Relaxed crystal structures

IrSeBr (P-3), relaxed in r2SCAN+D4:
{"group": "P-3", "cell": {"a": 6.289, "c": 11.668}, "sites": [["Ir", "2d", "1/3", "2/3", 0.9699], ["Ir", "2d", "1/3", "2/3", 0.2474], ["Ir", "2c", 0, 0, 0.216], ["Se", "6g", 0.6383, 0.674, 0.1173], ["Br", "6g", 0.9976, 0.687, 0.3568]]}

Ir4Se3Br6 (P1), relaxed in r2SCAN+D4:
{"group": "P1", "cell": {"a": 6.289, "b": 6.296, "c": 9.135, "alpha": 82.75, "beta": 104.05, "gamma": 119.96}, "sites": [["Ir", "1a", 0.06, 0, 0.179], ["Ir", "1a", 0.9386, 0.0033, 0.8305], ["Ir", "1a", 0.7105, 0.334, 0.1325], ["Ir", "1a", 0.2883, 0.6697, 0.8768], ["Se", "1a", 0.3058, 0.0019, 0.0046], ["Se", "1a", -0.0007, 0.3083, 0.0047], ["Se", "1a", 0.6929, 0.6954, 0.0047], ["Br", "1a", 0.7777, 0.0243, 0.3205], ["Br", "1a", 0.0834, 0.6415, 0.3184], ["Br", "1a", 0.466, 0.3301, 0.3206], ["Br", "1a", 0.9157, 0.6747, 0.689], ["Br", "1a", 0.5318, 0.9775, 0.6885], ["Br", "1a", 0.222, 0.3616, 0.6903]]}

IrBr3 (R-3), relaxed in r2SCAN+D4:
{"group": "R-3", "cell": {"a": 6.371, "c": 18.093}, "sites": [["Ir", "6c", 0, 0, 0.3337], ["Br", "18f", 0.3173, 0.9825, 0.4101]]}

IrSeBr (F-43m), relaxed in r2SCAN+D4:
{"group": "F-43m", "cell": {"a": 10.536}, "sites": [["Ir", "16e", 0.3792, 0.3792, 0.3792], ["Se", "16e", 0.6089, 0.6089, 0.6089], ["Br", "16e", 0.1311, 0.1311, 0.1311]]}

Ir3Se2Br5 (P3), relaxed in r2SCAN+D4:
{"group": "P3", "cell": {"a": 9.788, "c": 5.901}, "sites": [["Ir", "3d", 0.1476, 0.4345, 0.0044], ["Ir", "3d", 0.4265, 0.2916, 0], ["Se", "3d", 0.3798, 0.479, 0.2124], ["Se", "1b", "1/3", "2/3", 0.7907], ["Br", "1c", "2/3", "1/3", 0.2174], ["Br", "3d", 0.612, 0.5184, 0.7554], ["Br", "3d", 0.2533, 0.059, 0.2379], ["Br", "3d", 0.2001, 0.2453, 0.7618]]}

Ir3Se2Br5 (P-1), relaxed in r2SCAN+D4:
{"group": "P-1", "cell": {"a": 6.479, "b": 13.288, "c": 5.915, "alpha": 90.84, "beta": 89.04, "gamma": 104.65}, "sites": [["Ir", "2i", 0.5749, 0.1457, -0.0042], ["Ir", "2i", 0.1339, 0.2875, -0.0068], ["Ir", "2i", 0.7242, 0.4286, 0.0015], ["Se", "2i", 0.8093, 0.2882, 0.2055], ["Se", "2i", 0.9528, 0.5707, 0.2131], ["Br", "2i", 0.6558, 0.0092, 0.2331], ["Br", "2i", 0.2496, 0.1476, 0.2269], ["Br", "2i", 0.3751, 0.4244, 0.2347], ["Br", "2i", 0.5214, 0.7181, 0.2434], ["Br", "2i", 0.1005, 0.848, 0.2432]]}

Pt2SeBr2 (I-4m2), relaxed in r2SCAN:
{"group": "I-4m2", "cell": {"a": 3.634, "c": 19.24}, "sites": [["Pt", "4f", 0, 0.5, 0.0805], ["Se", "2a", 0, 0, 0], ["Br", "4e", 0, 0, 0.1701]]}

Pt2SeBr2 (C2/c), relaxed in r2SCAN:
{"group": "C2/c", "cell": {"a": 16.915, "b": 4.651, "c": 6.627, "beta": 102.62}, "sites": [["Pt", "8f", 0.0775, 0.2659, 0.04], ["Se", "4e", 0, 0.0053, 0.25], ["Br", "8f", 0.1653, 0.5113, 0.3345]]}

WSeBr (F-43m), relaxed in r2SCAN:
{"group": "F-43m", "cell": {"a": 10.239}, "sites": [["W", "16e", 0.4034, 0.4034, 0.4034], ["Se", "16e", 0.6376, 0.6376, 0.6376], ["Br", "16e", 0.1313, 0.1313, 0.1313]]}

Pt2SeBr2 (I-4m2), relaxed in r2SCAN+D4:
{"group": "I-4m2", "cell": {"a": 3.616, "c": 18.826}, "sites": [["Pt", "4f", 0, 0.5, 0.0823], ["Se", "2a", 0, 0, 0], ["Br", "4e", 0, 0, 0.174]]}
